Relaxed point defects in GeZn4Te5 (I-4)

Each is one defect in a periodic cell, named by the atoms that it adds and removes. Nearby atoms may have rearranged, and its site needn't be the most stable one. Unless it was free, the lattice is the bulk crystal's, which may come from another functional.

One interstitial H atom (Ge5HTe25Zn20, charge +1), loosely relaxed in HSE06:
51
Lattice="0 9.7719 0 -9.7719 0 0 -4.886 4.886 15.6304" pbc="T T T"
Zn -7.891 5.9 -0.001
Ge -9.631 0.058 0.076
Te -3.837 2.844 1.377
Te -5.919 6.932 1.418
Te -9.782 4.887 1.528
Te -1.973 8.766 1.482
Te -7.384 1.212 1.947
H -6.133 1.878 2.905
Zn -2.981 0.961 3.028
Ge -4.896 4.881 3.13
Zn -0.973 6.823 3.056
Zn -8.886 3.086 3.22
Zn -6.745 8.665 3.211
Te -10.891 2.064 4.527
Te -8.754 7.685 4.564
Te -4.823 9.74 4.681
Te -2.817 5.979 4.765
Te -6.976 3.88 4.861
Zn -1.947 3.928 6.217
Ge -9.772 9.791 6.232
Zn -5.875 11.665 6.234
Zn -7.884 5.882 6.315
Zn -3.868 7.867 6.288
Te -3.862 2.809 7.669
Te -5.923 6.973 7.691
Te -9.813 4.873 7.81
Te -7.716 10.792 7.947
Te -11.793 8.738 7.955
Zn -8.861 2.948 9.364
Ge -4.902 4.878 9.352
Zn -10.737 6.784 9.386
Zn -6.805 8.79 9.396
Zn -3.006 10.738 9.382
Te -8.714 7.671 10.843
Te -10.895 11.853 10.84
Te -6.982 3.796 11.012
Te -4.9 9.745 10.978
Te -12.612 5.938 11.051
Zn -11.781 3.926 12.509
Zn -7.902 5.769 12.474
Zn -3.951 7.807 12.514
Ge -9.811 9.753 12.469
Zn -5.932 11.662 12.472
Te -9.818 4.834 14.036
Te -5.926 6.728 13.999
Te -13.777 12.699 14.012
Te -11.897 8.757 14.166
Te -7.716 10.72 14.165
Zn -10.692 6.836 15.497
Zn -6.754 8.722 15.598
Zn -8.797 12.69 15.56

One interstitial H atom (Ge5HTe25Zn20, atomic moments summing to 0.6 μB), loosely relaxed in HSE06:
51
Lattice="0 9.7719 0 -9.7719 0 0 -4.886 4.886 15.6304" pbc="T T T"
Zn -5.856 1.906 0.024
Zn -1.916 3.918 0.062
Zn -7.858 5.856 0.082
Zn -3.814 7.894 0.103
Te -3.847 2.819 1.47
Te -5.902 6.953 1.46
Te -9.782 4.896 1.608
Te -1.853 8.814 1.556
Te -7.682 1.056 1.765
Zn -1.007 6.879 3.093
Zn -2.944 10.65 3.058
Zn -8.854 2.985 3.181
Ge -4.866 4.892 3.164
Zn -6.802 8.75 3.177
Te -10.871 2.048 4.577
Te -8.746 7.701 4.599
Te -4.87 9.77 4.679
Te -6.961 3.834 4.819
Te -2.787 5.964 4.837
Zn -5.843 11.682 6.238
Zn -11.673 3.925 6.26
Zn -7.86 5.861 6.275
Zn -3.912 7.868 6.266
Ge -9.745 9.793 6.275
Te -3.84 2.842 7.698
Te -5.925 6.946 7.706
Te -9.762 4.887 7.834
Te -11.82 8.726 7.943
Te -7.652 10.819 7.972
Zn -8.781 2.97 9.378
Ge -4.872 4.894 9.413
Zn -10.731 6.803 9.396
Zn -6.778 8.792 9.408
Zn -2.963 10.754 9.37
Te -10.803 11.827 10.808
Te -8.706 7.704 10.861
Te -4.861 9.786 10.956
Te -6.957 3.829 11.095
Te -12.562 5.94 11.103
Zn -7.903 5.821 12.543
Zn -3.913 7.869 12.519
Ge -9.79 9.763 12.543
Zn -5.9 11.659 12.526
Zn -11.665 13.659 12.508
Te -5.953 6.958 13.955
Te -13.603 12.551 13.952
Te -9.782 4.846 14.116
H -12.875 5.78 14.243
Te -11.868 8.726 14.242
Te -7.718 10.796 14.226
Ge -14.03 5.189 15.179

One interstitial H atom (Ge5HTe25Zn20, charge -1), relaxed in HSE06:
51
Lattice="0 9.7719 0 -9.7719 0 0 -4.886 4.886 15.6304" pbc="T T T"
Zn -7.881 5.883 0.047
Zn -1.95 3.858 0.058
Zn -3.837 7.872 0.126
Te -3.98 2.756 1.293
Te -5.921 6.92 1.493
Te -9.79 4.89 1.588
Te -1.933 8.794 1.625
Te -7.517 1.14 2.019
Zn -3.038 0.957 2.991
Ge -4.832 4.808 3.089
Zn -1.031 6.855 3.1
Zn -8.859 3.031 3.229
Zn -6.777 8.728 3.242
Te -10.935 2.086 4.542
Te -8.762 7.684 4.622
Te -4.84 9.768 4.725
Te -6.933 3.89 4.837
Te -2.812 5.957 4.843
Ge -9.762 9.823 6.226
Zn -5.854 11.689 6.222
Zn -11.694 3.931 6.258
Zn -7.849 5.871 6.306
Zn -3.877 7.875 6.28
Te -3.86 2.853 7.703
Te -5.903 6.946 7.72
Te -9.766 4.878 7.832
Te -11.776 8.727 7.937
Te -7.666 10.809 7.943
Zn -2.963 10.755 9.341
Zn -8.772 2.961 9.365
Ge -4.832 4.915 9.437
Zn -10.728 6.786 9.405
Zn -6.781 8.79 9.39
Te -8.702 7.697 10.833
Te -10.794 11.808 10.774
Te -4.869 9.806 10.906
Te -6.934 3.833 11.061
Te -12.521 5.959 11.144
Zn -7.825 5.856 12.533
Zn -13.663 7.941 12.499
Ge -9.714 9.788 12.525
Zn -5.859 11.675 12.527
Zn -11.627 13.625 12.496
Te -5.897 7.001 13.906
Te -13.574 12.567 13.909
Te -9.712 4.794 14.057
Te -11.812 8.796 14.179
Te -7.672 10.822 14.251
H -12.784 5.798 14.512
Ge -14.076 5.17 15.423
Zn -11.173 6.54 15.388
